Relaxed structures: R-3m KYS2(10-14) on Fm-3m NaCl(100)

4 cells of KYS2(10-14) on 9 of NaCl(100), with [04-4-1] along [011]; the film is strained by +3.4% and −3.5% in the plane and +0.4% along its normal. The learned potential PET-MAD placed the film on the substrate, for up to three pairs of terminations. DFT then relaxed up to 6 Å on each side of the interface, with the rest of the substrate held and the rest of the film rigid, and the same atoms of each slab alone.

The interface (63 Cl, 28 K, 63 Na, 56 S and 28 Y atoms), relaxed in r2SCAN+rVV10:
238
Lattice="11.7764 0 0 0 11.7764 0 0 0 51.2" pbc="T T F"
Cl 1.966 1.96 6.617
Cl 5.891 1.96 6.617
Cl 9.816 1.96 6.617
Cl 1.966 5.886 6.617
Cl 5.891 5.886 6.617
Cl 9.816 5.886 6.617
Cl 1.966 9.811 6.617
Cl 5.891 9.811 6.617
Cl 9.816 9.811 6.617
Na 0.003 -0.001 6.723
Na 3.929 -0.001 6.723
Na 7.854 -0.001 6.723
Na 0.003 3.925 6.723
Na 3.929 3.925 6.723
Na 7.854 3.925 6.723
Na 0.003 7.85 6.723
Na 3.929 7.85 6.723
Na 7.854 7.85 6.723
Na 1.974 1.968 9.431
Na 5.899 1.968 9.431
Na 9.825 1.968 9.431
Na 1.974 5.893 9.431
Na 5.899 5.893 9.431
Na 9.825 5.893 9.431
Na 1.974 9.819 9.431
Na 5.899 9.819 9.431
Na 9.825 9.819 9.431
Cl 0.003 -0.001 9.462
Cl 3.928 -0.001 9.462
Cl 7.853 -0.001 9.462
Cl 0.003 3.925 9.462
Cl 3.928 3.925 9.462
Cl 7.853 3.925 9.462
Cl 0.003 7.85 9.462
Cl 3.928 7.85 9.462
Cl 7.853 7.85 9.462
Na 0 0 12.229
Na 3.925 0 12.229
Na 7.851 0 12.229
Cl 1.963 1.963 12.229
Cl 5.888 1.963 12.229
Cl 9.814 1.963 12.229
Na 0 3.925 12.229
Na 3.925 3.925 12.229
Na 7.851 3.925 12.229
Cl 1.963 5.888 12.229
Cl 5.888 5.888 12.229
Cl 9.814 5.888 12.229
Na 0 7.851 12.229
Na 3.925 7.851 12.229
Na 7.851 7.851 12.229
Cl 1.963 9.814 12.229
Cl 5.888 9.814 12.229
Cl 9.814 9.814 12.229
Cl 0 0 15.005
Cl 3.925 0 15.005
Cl 7.851 0 15.005
Na 1.963 1.963 15.005
Na 5.888 1.963 15.005
Na 9.814 1.963 15.005
Cl 0 3.925 15.005
Cl 3.925 3.925 15.005
Cl 7.851 3.925 15.005
Na 1.963 5.888 15.005
Na 5.888 5.888 15.005
Na 9.814 5.888 15.005
Cl 0 7.851 15.005
Cl 3.925 7.851 15.005
Cl 7.851 7.851 15.005
Na 1.963 9.814 15.005
Na 5.888 9.814 15.005
Na 9.814 9.814 15.005
Na 0 0 17.78
Na 3.925 0 17.78
Na 7.851 0 17.78
Cl 1.963 1.963 17.78
Cl 5.888 1.963 17.78
Cl 9.814 1.963 17.78
Na 0 3.925 17.78
Na 3.925 3.925 17.78
Na 7.851 3.925 17.78
Cl 1.963 5.888 17.78
Cl 5.888 5.888 17.78
Cl 9.814 5.888 17.78
Na 0 7.851 17.78
Na 3.925 7.851 17.78
Na 7.851 7.851 17.78
Cl 1.963 9.814 17.78
Cl 5.888 9.814 17.78
Cl 9.814 9.814 17.78
Na 5.899 1.955 20.533
Cl 0.022 3.888 20.541
Cl 3.965 7.83 20.541
Cl 11.77 7.857 20.547
Cl 7.873 11.754 20.515
Cl 3.891 0.003 20.594
Cl 0.021 0.052 20.568
Na 2.001 1.976 20.56
Na 9.777 1.975 20.603
Cl 3.913 3.936 20.627
Cl 7.85 3.962 20.594
Na 5.875 5.849 20.565
Na 1.94 5.913 20.62
Na 9.837 5.902 20.556
Cl 7.802 7.833 20.566
Na 1.949 9.79 20.555
Na 9.832 9.8 20.571
Na 5.877 9.851 20.6
Cl 5.973 1.882 23.169
Na 0.006 3.926 23.234
Na 3.929 7.844 23.237
Na 0.058 0.026 23.277
Cl 9.871 5.898 23.269
Na 7.829 7.801 23.269
Cl 1.958 9.753 23.264
Cl 9.79 9.849 23.307
Na 7.884 11.745 23.286
Cl 9.81 1.978 23.437
Cl 1.923 5.929 23.395
Cl 5.877 9.816 23.438
Na 3.991 3.853 23.494
Na 7.866 4.003 23.482
Na 3.854 11.763 23.469
Na 11.709 7.916 23.59
Cl 2.007 2.064 23.745
Cl 5.78 5.838 23.733
S 5.306 2.502 26.495
K 11.464 5.177 26.544
S 8.306 5.383 26.519
K 2.631 8.119 26.542
S 11.27 8.314 26.503
S 2.421 11.279 26.52
K 8.53 2.195 26.572
K 5.612 11.053 26.575
Y 2.63 2.189 26.791
Y 5.62 5.178 26.794
S 11.627 1.987 26.914
S 2.825 4.984 26.881
S 5.821 7.956 26.914
S 8.741 10.84 26.917
Y 8.593 8.058 26.97
Y 11.524 10.991 26.967
S 2.617 2.236 29.48
S 5.572 5.19 29.481
K 5.75 2.057 29.614
Y 11.634 2.087 29.649
Y 2.801 5.005 29.619
K 8.697 4.964 29.648
S 8.533 8.115 29.565
K 2.842 10.887 29.647
S 11.468 11.05 29.564
K 11.674 7.91 29.663
Y 5.719 7.95 29.65
Y 8.666 10.917 29.668
S 8.875 1.868 29.836
S 0.041 4.818 29.827
S 2.989 7.766 29.827
S 5.939 10.708 29.836
S 11.667 2.028 32.398
S 2.834 4.972 32.398
S 5.778 7.916 32.398
S 8.723 10.86 32.398
K 3.014 1.848 32.596
Y 8.904 1.847 32.596
Y 0.071 4.791 32.596
K 5.958 4.792 32.596
Y 3.015 7.735 32.596
K 8.902 7.736 32.596
K 0.07 10.68 32.596
Y 5.96 10.679 32.596
S 6.139 1.67 32.795
S 9.084 4.614 32.795
S 0.251 7.558 32.795
S 3.195 10.502 32.795
S 8.913 1.837 35.348
S 0.081 4.782 35.348
S 3.025 7.726 35.348
S 5.969 10.67 35.348
K 0.261 1.657 35.546
Y 6.15 1.656 35.545
K 3.205 4.601 35.546
Y 9.094 4.6 35.545
Y 0.262 7.544 35.545
K 6.149 7.546 35.546
Y 3.206 10.489 35.545
K 9.093 10.49 35.546
S 3.386 1.479 35.745
S 6.33 4.423 35.745
S 9.274 7.367 35.745
S 0.442 10.312 35.745
S 6.16 1.647 38.297
S 9.104 4.591 38.297
S 0.272 7.535 38.297
S 3.216 10.479 38.297
Y 3.397 1.466 38.495
K 9.284 1.467 38.495
K 0.452 4.411 38.495
Y 6.341 4.41 38.495
K 3.396 7.355 38.495
Y 9.285 7.354 38.495
Y 0.453 10.298 38.495
K 6.34 10.299 38.495
S 0.633 1.288 38.695
S 3.577 4.233 38.695
S 6.521 7.177 38.695
S 9.465 10.121 38.695
S 3.416 1.448 41.259
S 6.36 4.393 41.259
S 9.304 7.337 41.259
S 0.472 10.281 41.259
S 9.659 1.094 41.547
Y 0.675 1.242 41.457
K 6.52 1.29 41.457
S 0.827 4.038 41.547
Y 3.619 4.186 41.457
K 9.464 4.234 41.457
S 3.771 6.982 41.547
Y 6.563 7.131 41.457
K 0.632 7.178 41.457
S 6.715 9.926 41.547
K 3.576 10.122 41.457
Y 9.508 10.075 41.457
Y 9.584 1.165 44.179
S 0.611 1.311 44.195
Y 0.752 4.109 44.179
S 3.555 4.255 44.195
Y 3.696 7.054 44.179
S 6.5 7.199 44.195
Y 6.64 9.998 44.179
S 9.444 10.143 44.195
S 6.928 0.881 44.571
K 3.765 1.102 44.572
S 9.872 3.825 44.571
K 6.709 4.046 44.572
S 1.039 6.77 44.571
K 9.653 6.991 44.572
S 3.983 9.714 44.571
K 0.821 9.935 44.572

The strained slab of R-3m KYS2(10-14) alone (28 K, 56 S and 28 Y atoms), relaxed in r2SCAN+rVV10:
112
Lattice="11.7764 0 0 0 11.7764 0 0 0 32" pbc="T T F"
K 8.533 2.214 6.981
S 5.362 2.441 6.981
K 11.478 5.16 6.971
S 8.307 5.385 6.981
K 2.645 8.104 6.971
S 11.251 8.329 6.979
K 5.59 11.049 6.98
S 2.419 11.273 6.982
S 11.682 2.009 7.363
Y 2.7 2.158 7.38
S 2.85 4.954 7.362
Y 5.644 5.102 7.379
S 5.794 7.898 7.362
Y 8.588 8.046 7.379
S 8.738 10.841 7.363
Y 11.533 10.99 7.38
S 2.635 2.224 10.004
S 5.579 5.168 10.003
S 8.523 8.111 10.003
S 11.467 11.056 10.004
K 5.777 2.029 10.106
Y 11.62 2.071 10.105
Y 2.787 5.015 10.105
K 8.717 4.971 10.109
K 11.664 7.915 10.107
Y 5.731 7.959 10.105
K 2.832 10.862 10.111
Y 8.676 10.902 10.105
S 8.88 1.867 10.294
S 0.047 4.811 10.294
S 2.991 7.756 10.294
S 5.936 10.699 10.294
S 11.663 2.027 12.862
S 2.831 4.971 12.862
S 5.775 7.915 12.862
S 8.719 10.859 12.862
K 3.011 1.847 13.06
Y 8.9 1.846 13.06
Y 0.068 4.79 13.06
K 5.955 4.791 13.06
Y 3.012 7.734 13.06
K 8.899 7.735 13.06
K 0.067 10.679 13.06
Y 5.956 10.678 13.06
S 6.136 1.669 13.259
S 9.08 4.613 13.259
S 0.247 7.557 13.259
S 3.192 10.501 13.259
S 8.909 1.836 15.811
S 0.077 4.78 15.811
S 3.021 7.724 15.811
S 5.965 10.668 15.811
K 0.257 1.656 16.01
Y 6.146 1.655 16.009
K 3.201 4.6 16.01
Y 9.091 4.599 16.009
Y 0.258 7.543 16.009
K 6.145 7.544 16.01
Y 3.202 10.487 16.009
K 9.089 10.488 16.01
S 3.382 1.478 16.209
S 6.326 4.422 16.209
S 9.271 7.366 16.209
S 0.438 10.31 16.209
S 6.156 1.645 18.761
S 9.1 4.589 18.761
S 0.268 7.534 18.761
S 3.212 10.478 18.761
Y 3.393 1.464 18.959
K 9.28 1.465 18.959
K 0.448 4.409 18.959
Y 6.337 4.408 18.959
K 3.392 7.353 18.959
Y 9.281 7.352 18.959
Y 0.449 10.296 18.959
K 6.336 10.298 18.959
S 0.629 1.287 19.159
S 3.573 4.231 19.159
S 6.517 7.175 19.159
S 9.461 10.119 19.159
S 3.412 1.447 21.722
S 6.357 4.391 21.722
S 9.301 7.335 21.722
S 0.468 10.279 21.722
Y 0.671 1.241 21.921
K 6.516 1.288 21.921
Y 3.616 4.185 21.921
K 9.46 4.233 21.921
Y 6.56 7.129 21.921
K 0.628 7.177 21.921
K 3.572 10.121 21.921
Y 9.504 10.073 21.921
S 9.655 1.093 22.011
S 0.823 4.037 22.011
S 3.767 6.981 22.011
S 6.711 9.925 22.011
Y 9.58 1.164 24.643
Y 0.748 4.108 24.643
Y 3.692 7.052 24.643
Y 6.636 9.996 24.643
S 0.608 1.31 24.658
S 3.552 4.254 24.658
S 6.496 7.198 24.658
S 9.44 10.142 24.658
S 6.924 0.88 25.035
K 3.761 1.101 25.036
S 9.868 3.824 25.035
K 6.705 4.045 25.036
S 1.036 6.768 25.035
K 9.649 6.989 25.036
S 3.98 9.712 25.035
K 0.817 9.933 25.036
